Relaxed structures: P41212 SiO2(101) on I41/a SrAu2O4(110)

2 cells of SiO2(101) on 2 of SrAu2O4(110), with [10-1] along [1-10]; the film is strained by +3.3% and +3.0% in the plane and +0.4% along its normal. The learned potential PET-MAD placed the film on the substrate, for up to three pairs of terminations. DFT then relaxed up to 6 Å on each side of the interface, with the rest of the substrate held and the rest of the film rigid, and the same atoms of each slab alone.

The interface (36 Au, 152 O, 40 Si and 18 Sr atoms), relaxed in r2SCAN+rVV10:
246
Lattice="5.68 6.6343 0 -7.7489 6.6343 0 0 0 53.76" pbc="T T F"
Au 0.879 2.784 6.936
Au -0.156 9.419 6.936
O -5.476 8.145 7.255
O 1.238 8.145 7.255
O -0.823 2.565 7.681
O -1.857 9.199 7.681
Sr -1.152 6.555 8.085
Sr 5.562 6.555 8.085
O -3.558 6.751 8.317
O 3.156 6.751 8.317
O -2.242 4.502 8.738
O -3.277 11.136 8.738
Au -4.11 4.982 9.045
Au 2.604 4.982 9.045
Au -4.549 8.316 9.01
Au 2.166 8.316 9.01
O -6.02 5.542 9.522
O 0.694 5.542 9.522
O 2.1 3.187 9.777
O 1.065 9.821 9.777
Sr -0.556 3.355 10.091
Sr -1.591 9.99 10.091
O -0.01 0.774 10.445
O -1.044 7.408 10.445
O -3.548 8.395 10.746
O 3.166 8.395 10.746
Au -6.078 6.636 11.206
Au -2.719 6.641 11.247
Au 0.637 6.636 11.206
Au 3.995 6.641 11.247
O -1.901 4.882 11.767
O -2.936 11.516 11.767
O -4.406 5.877 12.02
O 2.309 5.877 12.02
Sr 2.825 3.318 12.267
Sr 1.791 9.952 12.267
O 0.241 3.437 12.609
O -0.793 10.071 12.609
O -6.142 7.744 12.898
O 0.572 7.744 12.898
Au -0.259 1.659 13.406
Au -0.776 4.976 13.406
Au -1.293 8.293 13.406
Au -1.81 11.61 13.406
O -2.124 2.207 13.913
O -3.158 8.841 13.913
O -1.793 6.515 14.202
O 4.922 6.515 14.202
Sr -4.392 6.634 14.497
Sr 2.323 6.634 14.497
O -3.873 4.085 14.793
O 2.841 4.085 14.793
O 0.332 5.075 15.081
O -0.702 11.71 15.081
Au -2.196 3.317 15.589
Au 1.161 3.317 15.589
Au -3.23 9.951 15.589
Au 0.127 9.951 15.589
O -5.758 8.193 16.097
O 0.956 8.193 16.097
O -0.518 2.549 16.385
O -1.553 9.184 16.385
Sr 0 0 16.681
Sr -1.034 6.634 16.681
O -3.633 6.754 16.976
O 3.081 6.754 16.976
O -2.268 4.427 17.265
O -3.302 11.062 17.265
Au -4.133 4.976 17.772
Au 2.581 4.976 17.772
Au -4.65 8.293 17.772
Au 2.064 8.293 17.772
O -5.998 5.524 18.28
O 0.716 5.524 18.28
O 2.082 3.198 18.569
O 1.047 9.832 18.569
Sr -0.517 3.317 18.864
Sr -1.552 9.951 18.864
O 0.001 0.768 19.16
O -1.033 7.402 19.16
O -3.542 8.393 19.448
O 3.172 8.393 19.448
Au -6.07 6.634 19.956
Au -2.713 6.634 19.956
Au 0.644 6.634 19.956
Au 4.001 6.634 19.956
O -1.884 4.876 20.464
O -2.918 11.51 20.464
O -4.393 5.867 20.752
O 2.322 5.867 20.752
Sr -3.869 3.318 21.007
Sr -4.903 9.953 21.078
O 0.268 3.4 21.349
O -0.814 10.044 21.282
O -6.111 7.731 21.649
O 0.572 7.738 21.626
Au -0.731 4.964 22.102
Au -1.297 8.281 22.108
Au -1.801 11.576 22.09
Au -0.215 1.637 22.18
O -2.084 2.186 22.655
O -3.148 8.868 22.683
O -1.763 6.5 22.905
O 4.966 6.474 22.955
Sr 2.417 6.658 23.189
Sr -4.412 6.615 23.252
O -3.859 4.122 23.415
O 0.503 5.111 23.693
O -0.636 11.613 23.688
O 3.046 4.13 23.924
Au -2.153 3.411 24.214
Au 0.203 9.866 24.154
Au 1.239 3.424 24.481
Au -3.15 9.595 24.527
O 1.19 8.268 24.821
O -0.5 2.676 24.994
O -1.37 8.872 24.98
O -5.607 8.388 25.059
Sr -0.749 6.561 25.234
Sr -2.276 12.337 25.325
O -2.27 4.75 25.701
O -4.291 6.422 25.869
O -3.173 10.277 26.45
Si -3.559 5.133 26.614
O 4.514 7.24 26.62
O 0.984 10.65 26.613
Au -5.71 7.434 26.802
Au 1.152 8.714 26.786
O 1.059 6.729 26.937
O 0.749 2.064 27.889
Si -0.796 1.245 27.986
O -2.868 5.664 27.98
Si -3.066 9.748 27.982
O -2.444 8.25 28.217
O 1.069 4.615 28.35
O -5.898 6.059 28.301
O -1.91 2.274 28.532
Si 0.912 6.213 28.469
O -4.592 9.628 28.605
O 1.106 9.159 28.724
Si 1.58 3.19 28.841
O -2.184 10.845 28.788
Si -2.179 6.789 28.902
O -0.58 6.54 29.016
O 5.144 6.802 29.173
Si -1.479 12.262 29.225
Si 2.423 8.483 29.348
O 2.094 6.861 29.383
O 1.151 2.992 30.381
O -2.792 6.582 30.385
O 2.765 8.99 30.826
O -1.069 12.155 30.794
Si 1.557 3.282 31.926
Si -2.318 6.624 31.927
O 2.375 4.676 32.022
O -1.471 7.991 32.044
Si 2.285 8.778 32.323
Si -1.589 12.095 32.323
O -1.376 5.366 32.37
O -5.251 8.683 32.37
O 4.647 6.023 32.464
O 0.772 9.34 32.464
O 2.317 7.22 32.772
O -1.558 10.538 32.772
O 0.239 3.332 32.873
Si 3.106 5.814 32.917
O -3.635 6.649 32.873
Si -0.768 9.132 32.917
O -2.383 3.026 33.226
O -6.258 6.344 33.226
Si -1.138 4.066 33.302
Si -5.012 7.383 33.302
O 3.034 5.321 34.449
O -0.841 8.638 34.449
O -0.966 4.568 34.825
O -4.84 7.885 34.825
Si 3.506 5.567 35.971
O 4.334 6.959 36.044
Si -0.369 8.884 35.971
O 0.46 10.276 36.044
Si -1.446 4.419 36.355
O 0.572 7.642 36.402
Si -5.321 7.736 36.355
O -3.302 10.959 36.402
O 0.915 1.664 36.495
O -2.959 4.981 36.495
O -1.415 2.862 36.803
O -5.289 6.179 36.803
Si -0.625 1.456 36.949
Si -4.5 4.773 36.949
O 2.188 5.607 36.905
O -1.687 8.925 36.905
O -0.435 5.302 37.258
Si 0.811 6.341 37.334
O -4.309 8.619 37.258
Si -3.064 9.659 37.334
O -0.698 0.963 38.481
O -4.572 4.28 38.481
O 0.983 6.844 38.857
O -2.892 10.161 38.857
Si -0.226 1.209 40.003
Si -4.1 4.526 40.003
O 0.603 2.601 40.076
O -3.272 5.918 40.076
O -3.159 3.283 40.434
O -7.034 6.6 40.434
Si 0.502 6.695 40.387
Si -3.372 10.012 40.387
O 2.864 3.94 40.527
O -1.011 7.257 40.527
O 0.533 5.138 40.835
O -3.341 8.455 40.835
O 4.136 7.883 40.937
O 0.262 11.2 40.937
Si 1.323 3.732 40.981
Si -2.551 7.049 40.981
O 1.508 7.58 41.306
O -2.367 10.897 41.306
Si 2.757 8.615 41.355
Si -1.118 11.932 41.355
O 1.264 3.278 42.512
O -2.611 6.595 42.512
O -2.791 2.412 42.914
O -6.666 5.729 42.914
Si 1.607 3.094 44.069
Si -2.267 6.411 44.069
O -1.441 5.062 44.238
O -5.316 8.38 44.238
O 2.634 4.408 44.417
O -1.24 7.725 44.417
Si 2.562 8.775 44.455
Si -1.312 12.093 44.455
Si 3.312 5.779 44.632
Si -0.562 9.096 44.632
O 4.866 5.908 44.725
O 2.497 7.117 44.676
O 0.992 9.226 44.725
O -1.378 10.434 44.676
O 0.301 3.224 44.941
O -3.573 6.541 44.941
O -2.174 2.86 45.478
Si -0.994 4.077 45.52
O -6.049 6.177 45.478
Si -4.868 7.394 45.52
O -0.789 4.849 46.831
O -4.664 8.166 46.831

The strained slab of P41212 SiO2(101) alone (80 O and 40 Si atoms), relaxed in r2SCAN+rVV10:
120
Lattice="5.68 6.6343 0 -7.7489 6.6343 0 0 0 33.6" pbc="T T F"
O 4.693 7.161 6.854
O 0.816 10.476 6.856
Si -0.76 1.463 8.036
O 0.437 2.677 7.992
Si -4.635 4.779 8.037
O -3.438 5.991 7.993
O -2.013 2.416 8.568
O -5.886 5.736 8.569
O -0.929 6.439 8.686
O -4.803 9.758 8.685
O 1.339 5.118 8.766
Si 0.623 6.506 8.773
O -2.537 8.434 8.765
Si -3.252 9.823 8.77
Si 1.359 3.464 8.978
Si -2.516 6.78 8.979
O 1.341 7.839 9.043
O -2.53 11.155 9.036
O -0.261 0.588 9.398
O -4.133 3.906 9.4
Si 2.345 9.159 9.42
Si -1.53 12.476 9.418
O 1.088 3.185 10.54
O -2.787 6.502 10.54
O 2.73 8.868 10.967
O -1.148 12.184 10.966
Si 1.507 3.326 12.095
Si -2.367 6.643 12.095
O 2.345 4.711 12.175
O -1.53 8.027 12.175
O -1.425 5.396 12.529
O -5.299 8.713 12.529
Si 2.237 8.808 12.482
Si -1.638 12.125 12.482
O 4.598 6.053 12.623
O 0.724 9.37 12.623
O 2.268 7.251 12.931
O -1.606 10.568 12.931
O 0.191 3.362 13.033
O -3.684 6.679 13.033
Si 3.058 5.845 13.077
Si -0.817 9.162 13.077
O -2.432 3.057 13.386
O -6.306 6.374 13.386
Si -1.186 4.096 13.461
Si -5.061 7.413 13.461
O 2.985 5.352 14.608
O -0.889 8.669 14.608
O -1.014 4.598 14.984
O -4.889 7.915 14.984
Si 3.457 5.598 16.13
Si -0.417 8.915 16.13
O 4.286 6.989 16.204
O 0.412 10.307 16.204
Si -1.495 4.45 16.514
Si -5.369 7.767 16.514
O 0.524 7.672 16.561
O -3.351 10.989 16.561
O 0.867 1.695 16.655
O -3.008 5.012 16.655
O -1.463 2.892 16.963
O -5.338 6.21 16.963
Si -0.674 1.486 17.109
Si -4.548 4.803 17.109
O 2.139 5.638 17.065
O -1.735 8.955 17.065
O -0.483 5.333 17.418
O -4.358 8.65 17.418
Si 0.762 6.372 17.493
Si -3.112 9.689 17.493
O -0.746 0.993 18.64
O -4.621 4.31 18.64
O 0.934 6.874 19.016
O -2.94 10.191 19.016
Si -0.274 1.239 20.162
O 0.554 2.631 20.236
Si -4.149 4.556 20.162
O -3.32 5.948 20.236
Si 0.454 6.725 20.546
Si -3.421 10.043 20.546
O -3.208 3.313 20.593
O -7.082 6.631 20.593
O 2.815 3.97 20.687
O -1.059 7.288 20.687
O 0.485 5.168 20.995
O -3.389 8.485 20.995
Si 1.275 3.762 21.141
Si -2.6 7.079 21.141
O 4.088 7.914 21.097
O 0.213 11.231 21.097
O 1.459 7.61 21.466
Si 2.708 8.645 21.515
O -2.415 10.927 21.466
Si -1.166 11.963 21.515
O 1.216 3.308 22.672
O -2.659 6.626 22.672
O -2.84 2.442 23.073
O -6.714 5.76 23.073
Si 1.559 3.124 24.228
Si -2.315 6.441 24.228
O -1.49 5.093 24.398
O -5.364 8.41 24.398
O 2.586 4.439 24.576
O -1.289 7.756 24.576
Si 2.514 8.806 24.614
Si -1.36 12.123 24.614
Si 3.264 5.809 24.792
O 2.448 7.148 24.836
Si -0.611 9.126 24.792
O -1.426 10.465 24.836
O 4.818 5.939 24.885
O 0.943 9.256 24.885
O 0.253 3.254 25.101
O -3.622 6.571 25.101
O -2.223 2.89 25.638
O -6.097 6.207 25.638
Si -1.042 4.108 25.68
Si -4.917 7.425 25.68
O -0.838 4.88 26.991
O -4.712 8.197 26.991
